Relaxed structures from a DFT study of CF3CHO adsorbed on Rh(211)

They can include metastable forms and reference structures, such as a clean host or a free molecule. Learned potentials proposed many of the starting structures, and made any amorphous part.

A slab (C2F3HORh72), relaxed in rev-vdW-DF2 with the first 36 atoms held:
79
Lattice="10.4379 0 0 -2.0876 10.227 0 0 0 25" pbc="T T F"
Rh 9.394 0.852 6
Rh 7.307 2.557 6
Rh 5.219 4.261 6
Rh 3.131 5.966 6
Rh 1.044 7.67 6
Rh -1.044 9.375 6
Rh 3.479 0 6.778
Rh 1.392 1.704 6.778
Rh -0.696 3.409 6.778
Rh 7.654 5.114 6.778
Rh 5.567 6.818 6.778
Rh 3.479 8.523 6.778
Rh 5.915 0.852 7.556
Rh 3.827 2.557 7.556
Rh 1.74 4.261 7.556
Rh -0.348 5.966 7.556
Rh 8.002 7.67 7.556
Rh 5.915 9.375 7.556
Rh 0 0 8.334
Rh 8.35 1.704 8.334
Rh 6.263 3.409 8.334
Rh 4.175 5.114 8.334
Rh 2.088 6.818 8.334
Rh 0 8.523 8.334
Rh 2.436 0.852 9.112
Rh 0.348 2.557 9.112
Rh 8.698 4.261 9.112
Rh 6.611 5.966 9.112
Rh 4.523 7.67 9.112
Rh 2.436 9.375 9.112
Rh 6.959 0 9.89
Rh 4.871 1.704 9.89
Rh 2.783 3.409 9.89
Rh 0.696 5.114 9.89
Rh -1.392 6.818 9.89
Rh 6.959 8.523 9.89
Rh 9.382 0.831 10.657
Rh 7.295 2.545 10.652
Rh 5.206 4.251 10.656
Rh 3.118 5.952 10.657
Rh 1.033 7.657 10.658
Rh -1.055 9.359 10.655
Rh 1.374 1.679 11.398
Rh 9.721 3.38 11.399
Rh 7.633 5.092 11.395
Rh 5.544 6.802 11.4
Rh 3.461 8.5 11.396
Rh 1.373 10.208 11.397
Rh 5.922 0.855 12.166
Rh 3.829 2.561 12.177
Rh 1.742 4.254 12.185
Rh -0.349 5.964 12.177
Rh 7.995 7.671 12.18
Rh 5.902 9.388 12.209
Rh 8.347 1.7 13.025
Rh 6.256 3.404 13.034
Rh 4.174 5.111 13.038
Rh 2.09 6.817 13.043
Rh 0.002 8.522 13.04
Rh 8.349 10.225 13.038
Rh 2.423 0.845 13.699
Rh 0.34 2.547 13.695
Rh 8.691 4.254 13.69
Rh 6.602 5.95 13.692
Rh 4.525 7.675 13.7
Rh 2.419 9.357 13.689
Rh 2.748 3.373 14.419
Rh 0.655 5.072 14.415
Rh 9.014 6.773 14.414
Rh 6.95 8.463 14.419
Rh 4.839 1.633 14.451
Rh 4.824 10.194 14.491
O 6.874 0.841 16.249
C 5.852 1.727 16.282
H 6.181 2.786 16.331
F 4.283 0.206 17.278
C 4.851 1.428 17.398
F 3.851 2.357 17.409
F 5.447 1.476 18.614

A slab (C2F3HORh72), relaxed in rev-vdW-DF2 with the first 36 atoms held:
79
Lattice="10.4379 0 0 -2.0876 10.227 0 0 0 25" pbc="T T F"
Rh 9.394 0.852 6
Rh 7.307 2.557 6
Rh 5.219 4.261 6
Rh 3.131 5.966 6
Rh 1.044 7.67 6
Rh -1.044 9.375 6
Rh 3.479 0 6.778
Rh 1.392 1.704 6.778
Rh -0.696 3.409 6.778
Rh 7.654 5.114 6.778
Rh 5.567 6.818 6.778
Rh 3.479 8.523 6.778
Rh 5.915 0.852 7.556
Rh 3.827 2.557 7.556
Rh 1.74 4.261 7.556
Rh -0.348 5.966 7.556
Rh 8.002 7.67 7.556
Rh 5.915 9.375 7.556
Rh 0 0 8.334
Rh 8.35 1.704 8.334
Rh 6.263 3.409 8.334
Rh 4.175 5.114 8.334
Rh 2.088 6.818 8.334
Rh 0 8.523 8.334
Rh 2.436 0.852 9.112
Rh 0.348 2.557 9.112
Rh 8.698 4.261 9.112
Rh 6.611 5.966 9.112
Rh 4.523 7.67 9.112
Rh 2.436 9.375 9.112
Rh 6.959 0 9.89
Rh 4.871 1.704 9.89
Rh 2.783 3.409 9.89
Rh 0.696 5.114 9.89
Rh -1.392 6.818 9.89
Rh 6.959 8.523 9.89
Rh -1.053 9.363 10.65
Rh 9.378 0.839 10.654
Rh 7.294 2.541 10.653
Rh 5.206 4.247 10.655
Rh 3.118 5.951 10.655
Rh 1.034 7.651 10.652
Rh 1.373 1.685 11.394
Rh 9.721 3.391 11.394
Rh 7.634 5.091 11.397
Rh 5.55 6.794 11.401
Rh 3.466 8.499 11.393
Rh 1.375 10.202 11.398
Rh 5.919 0.845 12.181
Rh 3.825 2.559 12.177
Rh 1.733 4.264 12.178
Rh -0.369 5.981 12.211
Rh 8.011 7.671 12.173
Rh 5.933 9.355 12.218
Rh 0.003 0.006 13.012
Rh 8.35 1.71 13.036
Rh 6.259 3.401 13.035
Rh 4.172 5.113 13.043
Rh 2.081 6.818 13.034
Rh 0.005 8.526 13.027
Rh 2.427 0.852 13.691
Rh 0.341 2.547 13.69
Rh 8.686 4.244 13.691
Rh 6.591 5.933 13.686
Rh 4.491 7.657 13.694
Rh 2.43 9.365 13.693
Rh 4.833 1.663 14.413
Rh 2.741 3.371 14.417
Rh 0.663 5.066 14.415
Rh 4.823 10.199 14.419
Rh 9.055 6.76 14.457
Rh 6.918 8.535 14.464
H -1.534 9.641 15.931
O 8.042 7.725 16.105
C 7.993 9.064 16.155
F 9.057 0.744 17.088
C 7.188 9.65 17.303
F 5.99 9.045 17.472
F 7.868 9.536 18.473

A slab (C2F3HORh72), relaxed in rev-vdW-DF2 with the first 36 atoms held:
79
Lattice="10.4379 0 0 -2.0876 10.227 0 0 0 25" pbc="T T F"
Rh 9.394 0.852 6
Rh 7.307 2.557 6
Rh 5.219 4.261 6
Rh 3.131 5.966 6
Rh 1.044 7.67 6
Rh -1.044 9.375 6
Rh 3.479 0 6.778
Rh 1.392 1.704 6.778
Rh -0.696 3.409 6.778
Rh 7.654 5.114 6.778
Rh 5.567 6.818 6.778
Rh 3.479 8.523 6.778
Rh 5.915 0.852 7.556
Rh 3.827 2.557 7.556
Rh 1.74 4.261 7.556
Rh -0.348 5.966 7.556
Rh 8.002 7.67 7.556
Rh 5.915 9.375 7.556
Rh 0 0 8.334
Rh 8.35 1.704 8.334
Rh 6.263 3.409 8.334
Rh 4.175 5.114 8.334
Rh 2.088 6.818 8.334
Rh 0 8.523 8.334
Rh 2.436 0.852 9.112
Rh 0.348 2.557 9.112
Rh 8.698 4.261 9.112
Rh 6.611 5.966 9.112
Rh 4.523 7.67 9.112
Rh 2.436 9.375 9.112
Rh 6.959 0 9.89
Rh 4.871 1.704 9.89
Rh 2.783 3.409 9.89
Rh 0.696 5.114 9.89
Rh -1.392 6.818 9.89
Rh 6.959 8.523 9.89
Rh 9.38 0.836 10.655
Rh 7.294 2.544 10.655
Rh 5.205 4.248 10.656
Rh 3.119 5.946 10.652
Rh 1.033 7.659 10.651
Rh -1.061 9.363 10.659
Rh 1.368 1.687 11.396
Rh 9.72 3.389 11.397
Rh 7.636 5.093 11.396
Rh 5.552 6.793 11.399
Rh 3.462 8.499 11.396
Rh 1.376 10.213 11.39
Rh 5.913 0.856 12.179
Rh 3.82 2.562 12.178
Rh 1.715 4.276 12.213
Rh -0.344 5.965 12.176
Rh 8.018 7.65 12.214
Rh 5.92 9.368 12.184
Rh 8.347 1.705 13.04
Rh 6.261 3.412 13.042
Rh 4.165 5.113 13.034
Rh 2.087 6.823 13.023
Rh 0.011 8.532 13.008
Rh 8.35 10.225 13.041
Rh 2.429 0.841 13.69
Rh 0.334 2.541 13.694
Rh 8.685 4.242 13.682
Rh 6.586 5.954 13.689
Rh 4.507 7.665 13.692
Rh 2.43 9.374 13.692
Rh 4.828 1.67 14.415
Rh 2.748 3.358 14.416
Rh 6.897 8.488 14.421
Rh 4.834 10.189 14.413
Rh 0.716 5.052 14.465
Rh 8.989 6.833 14.481
O -0.095 6.262 16.035
C 9.063 6.154 16.434
H 8.641 5.149 16.59
F -1.363 8.402 17.255
C 8.636 7.149 17.5
F 7.281 7.184 17.586
F -1.331 6.785 18.72

A slab (C2F3HORh72), relaxed in rev-vdW-DF2 with the first 36 atoms held:
79
Lattice="10.4379 0 0 -2.0876 10.227 0 0 0 25" pbc="T T F"
Rh 9.394 0.852 6
Rh 7.307 2.557 6
Rh 5.219 4.261 6
Rh 3.131 5.966 6
Rh 1.044 7.67 6
Rh -1.044 9.375 6
Rh 3.479 0 6.778
Rh 1.392 1.704 6.778
Rh -0.696 3.409 6.778
Rh 7.654 5.114 6.778
Rh 5.567 6.818 6.778
Rh 3.479 8.523 6.778
Rh 5.915 0.852 7.556
Rh 3.827 2.557 7.556
Rh 1.74 4.261 7.556
Rh -0.348 5.966 7.556
Rh 8.002 7.67 7.556
Rh 5.915 9.375 7.556
Rh 0 0 8.334
Rh 8.35 1.704 8.334
Rh 6.263 3.409 8.334
Rh 4.175 5.114 8.334
Rh 2.088 6.818 8.334
Rh 0 8.523 8.334
Rh 2.436 0.852 9.112
Rh 0.348 2.557 9.112
Rh 8.698 4.261 9.112
Rh 6.611 5.966 9.112
Rh 4.523 7.67 9.112
Rh 2.436 9.375 9.112
Rh 6.959 0 9.89
Rh 4.871 1.704 9.89
Rh 2.783 3.409 9.89
Rh 0.696 5.114 9.89
Rh -1.392 6.818 9.89
Rh 6.959 8.523 9.89
Rh 9.381 0.838 10.655
Rh 7.296 2.543 10.658
Rh 5.208 4.246 10.655
Rh 3.123 5.951 10.657
Rh 1.034 7.657 10.654
Rh -1.062 9.359 10.657
Rh 1.37 1.682 11.397
Rh 9.726 3.387 11.397
Rh 7.637 5.09 11.395
Rh 5.555 6.793 11.398
Rh 3.462 8.497 11.394
Rh 1.369 10.203 11.397
Rh 5.913 0.85 12.176
Rh 3.82 2.557 12.182
Rh 1.741 4.264 12.179
Rh -0.346 5.97 12.174
Rh 8.019 7.659 12.211
Rh 5.918 9.367 12.179
Rh 8.35 1.706 13.042
Rh 6.262 3.41 13.043
Rh 4.174 5.113 13.036
Rh 2.081 6.807 13.036
Rh -0.003 8.519 13.025
Rh -2.088 10.225 13.038
Rh 2.429 0.844 13.694
Rh 0.344 2.541 13.699
Rh 8.679 4.241 13.688
Rh 6.61 5.966 13.698
Rh 4.51 7.658 13.69
Rh 2.428 9.366 13.688
Rh 4.838 1.657 14.414
Rh 2.759 3.368 14.419
Rh 6.903 8.5 14.418
Rh 4.833 10.185 14.413
Rh 0.634 5.061 14.463
Rh 9.021 6.775 14.484
O -0.624 6.825 16.291
C 0.361 5.911 16.352
F 2.087 7.581 16.456
H 0.065 4.941 16.82
F 2.621 5.522 16.998
C 1.622 6.446 17.026
F 1.382 6.729 18.333

A slab (C2F3HORh72), relaxed in rev-vdW-DF2 with the first 36 atoms held:
79
Lattice="10.4379 0 0 -2.0876 10.227 0 0 0 25" pbc="T T F"
Rh 9.394 0.852 6
Rh 7.307 2.557 6
Rh 5.219 4.261 6
Rh 3.131 5.966 6
Rh 1.044 7.67 6
Rh -1.044 9.375 6
Rh 3.479 0 6.778
Rh 1.392 1.704 6.778
Rh -0.696 3.409 6.778
Rh 7.654 5.114 6.778
Rh 5.567 6.818 6.778
Rh 3.479 8.523 6.778
Rh 5.915 0.852 7.556
Rh 3.827 2.557 7.556
Rh 1.74 4.261 7.556
Rh -0.348 5.966 7.556
Rh 8.002 7.67 7.556
Rh 5.915 9.375 7.556
Rh 0 0 8.334
Rh 8.35 1.704 8.334
Rh 6.263 3.409 8.334
Rh 4.175 5.114 8.334
Rh 2.088 6.818 8.334
Rh 0 8.523 8.334
Rh 2.436 0.852 9.112
Rh 0.348 2.557 9.112
Rh 8.698 4.261 9.112
Rh 6.611 5.966 9.112
Rh 4.523 7.67 9.112
Rh 2.436 9.375 9.112
Rh 6.959 0 9.89
Rh 4.871 1.704 9.89
Rh 2.783 3.409 9.89
Rh 0.696 5.114 9.89
Rh -1.392 6.818 9.89
Rh 6.959 8.523 9.89
Rh 9.382 0.835 10.655
Rh 7.299 2.537 10.659
Rh 5.21 4.248 10.651
Rh 3.115 5.95 10.652
Rh 1.033 7.654 10.656
Rh -1.054 9.36 10.655
Rh 1.376 1.679 11.397
Rh 9.729 3.383 11.396
Rh 7.644 5.095 11.39
Rh 5.547 6.796 11.396
Rh 3.458 8.503 11.399
Rh 1.376 10.205 11.396
Rh 5.892 0.863 12.214
Rh 3.826 2.56 12.176
Rh 1.759 4.24 12.213
Rh -0.341 5.96 12.178
Rh 8.007 7.67 12.179
Rh 5.907 9.379 12.184
Rh 8.349 1.703 13.041
Rh 6.27 3.422 13.008
Rh 4.181 5.114 13.023
Rh 2.089 6.808 13.034
Rh 0.003 8.522 13.042
Rh -2.086 10.224 13.04
Rh 2.42 0.835 13.683
Rh 0.336 2.54 13.694
Rh 8.689 4.253 13.69
Rh 6.611 5.96 13.692
Rh 4.521 7.653 13.692
Rh 2.429 9.349 13.69
Rh 0.654 5.068 14.416
Rh 9.021 6.769 14.415
Rh 6.929 8.479 14.414
Rh 4.85 10.16 14.421
Rh 4.899 1.653 14.482
Rh 2.719 3.418 14.465
O 4.073 2.876 16.026
C 4.229 1.605 16.439
H 3.333 0.988 16.608
F 6.433 2.082 17.242
C 5.295 1.404 17.504
F 5.602 0.085 17.612
F 4.848 1.814 18.72
